Relaxed structures from a DFT study of H in place of O at the 180° domain wall on (010) in polar orthorhombic (Pca21) HfO2

They can include metastable forms and reference structures, such as a clean host or a free molecule. Learned potentials proposed many of the starting structures, and made any amorphous part.

The defect with the wall at one place (HHf56O111, charge +1), relaxed in r2SCAN+rVV10:
168
Lattice="5.0433 5.2312 0 -5.0433 5.2312 0 0.0001 0.0002 35.0619" pbc="T T T"
O -1.219 1.366 0.226
O -3.741 6.48 0.226
O 1.302 6.48 0.226
O -1.219 6.597 0.226
Hf 0.078 2.796 1.151
Hf -2.443 5.051 1.151
Hf 2.6 5.051 1.151
Hf 0.078 8.027 1.151
O -3.094 3.283 2.11
O 1.95 3.283 2.11
O -0.571 4.565 2.11
O -0.571 9.796 2.11
O -0.56 1.95 2.885
O -3.081 5.899 2.885
O 1.962 5.899 2.885
O -0.56 7.181 2.885
Hf 0.1 0.177 3.833
Hf 0.1 5.409 3.833
Hf -2.422 7.673 3.833
Hf 2.621 7.673 3.834
O -1.167 3.855 4.795
O -3.688 3.996 4.795
O 1.355 3.997 4.795
O -1.167 9.086 4.796
O -1.161 1.236 5.216
O -1.161 6.467 5.217
O -3.683 6.616 5.216
O 1.36 6.616 5.217
Hf 0.096 2.791 6.154
Hf -2.426 5.062 6.155
Hf 2.617 5.062 6.155
Hf 0.096 8.021 6.155
O -3.11 3.306 7.148
O 1.932 3.306 7.148
O -0.588 4.547 7.148
O -0.588 9.778 7.148
O -0.578 1.938 7.881
O -3.098 5.916 7.882
O 1.946 5.915 7.883
O -0.576 7.17 7.883
Hf 0.105 0.179 8.836
Hf 0.106 5.407 8.837
Hf -2.416 7.679 8.837
Hf 2.628 7.678 8.837
O -1.162 3.849 9.818
O -3.685 4.006 9.818
O 1.359 4.005 9.822
O -1.163 9.085 9.82
O -1.146 1.233 10.234
O -1.147 6.465 10.23
O -3.67 6.626 10.229
O 1.375 6.624 10.233
Hf 0.104 2.79 11.168
Hf -2.417 5.067 11.161
Hf 2.627 5.067 11.166
Hf 0.106 8.027 11.158
O -3.107 3.313 12.172
O 1.936 3.314 12.174
O -0.581 4.55 12.163
O -0.583 9.777 12.176
O -0.571 1.941 12.912
O -3.092 5.918 12.893
O 1.962 5.917 12.907
O -0.565 7.174 12.895
Hf 0.114 5.421 13.836
Hf -2.392 7.678 13.84
Hf 2.632 7.687 13.85
Hf 0.115 0.183 13.853
O -1.15 3.865 14.819
O -3.674 4.019 14.85
O 1.357 4.007 14.842
O -1.158 9.089 14.851
O -1.132 6.455 15.248
O -3.649 6.638 15.227
O 1.383 6.634 15.244
O -1.127 1.262 15.297
Hf 0.138 2.829 16.117
Hf -2.415 5.07 16.189
Hf 2.632 5.077 16.199
Hf 0.113 8.02 16.19
O -3.106 3.314 17.203
O 1.91 3.322 17.201
O -0.603 4.473 17.213
O -0.59 9.813 17.205
H -0.6 1.934 17.873
O -3.164 5.947 17.877
O 1.962 5.946 17.906
O -0.586 7.142 17.889
Hf -4.903 5.33 18.92
Hf 0.115 5.388 18.888
Hf -2.409 7.671 18.887
Hf 2.57 7.693 18.928
O -1.137 3.8 19.823
O 1.386 4.012 19.843
O -3.666 3.994 19.851
O -1.136 9.037 19.854
O -1.152 1.214 20.136
O -1.156 6.429 20.24
O -3.68 6.611 20.243
O 1.359 6.62 20.264
Hf 0.124 2.784 21.229
Hf 2.642 5.053 21.23
Hf -2.398 5.053 21.257
Hf 0.096 7.997 21.26
O -3.084 3.278 22.169
O 1.969 3.284 22.168
O -0.557 4.554 22.168
O -0.552 9.798 22.158
O -0.601 1.923 22.903
O -3.109 5.903 22.933
O 1.93 5.897 22.926
O -0.597 7.162 22.942
Hf 0.067 0.172 23.922
Hf 0.07 5.398 23.928
Hf -2.457 7.664 23.93
Hf 2.588 7.659 23.919
O 1.284 3.854 24.825
O -1.236 3.977 24.819
O 3.807 3.981 24.819
O 1.284 9.085 24.82
O -1.208 6.476 25.279
O 3.837 6.479 25.269
O -3.732 6.589 25.274
O 1.314 6.587 25.274
Hf 0.017 2.791 26.23
Hf -2.503 5.043 26.227
Hf 2.542 5.046 26.228
Hf 0.019 8.022 26.227
O -1.855 3.272 27.158
O -4.378 4.564 27.158
O 0.667 4.565 27.159
O -1.855 8.504 27.157
O 0.669 1.94 27.936
O -1.855 5.896 27.936
O 3.192 5.899 27.934
O 0.67 7.171 27.935
Hf 0.012 0.171 28.911
Hf 0.01 5.402 28.91
Hf -2.511 7.667 28.91
Hf 2.532 7.668 28.912
O 1.27 3.852 29.839
O -1.252 3.988 29.839
O 3.792 3.988 29.838
O 1.27 9.083 29.839
O -1.243 1.371 30.27
O -3.765 6.469 30.27
O 1.278 6.469 30.269
O -1.243 6.602 30.27
Hf 0.011 2.79 31.229
Hf -2.511 5.052 31.229
Hf 2.532 5.051 31.229
Hf 0.01 8.021 31.229
O -1.854 3.279 32.173
O -4.376 4.564 32.173
O 0.667 4.564 32.172
O -1.854 8.51 32.173
O 0.68 1.948 32.95
O -1.842 5.895 32.951
O 3.201 5.895 32.95
O 0.68 7.179 32.95
Hf 0.031 0.179 33.911
Hf 0.031 5.411 33.912
Hf -2.49 7.665 33.912
Hf 2.553 7.665 33.912
O -1.192 3.863 34.833
O -3.713 3.982 34.832
O 1.33 3.982 34.832
O -1.192 9.094 34.833
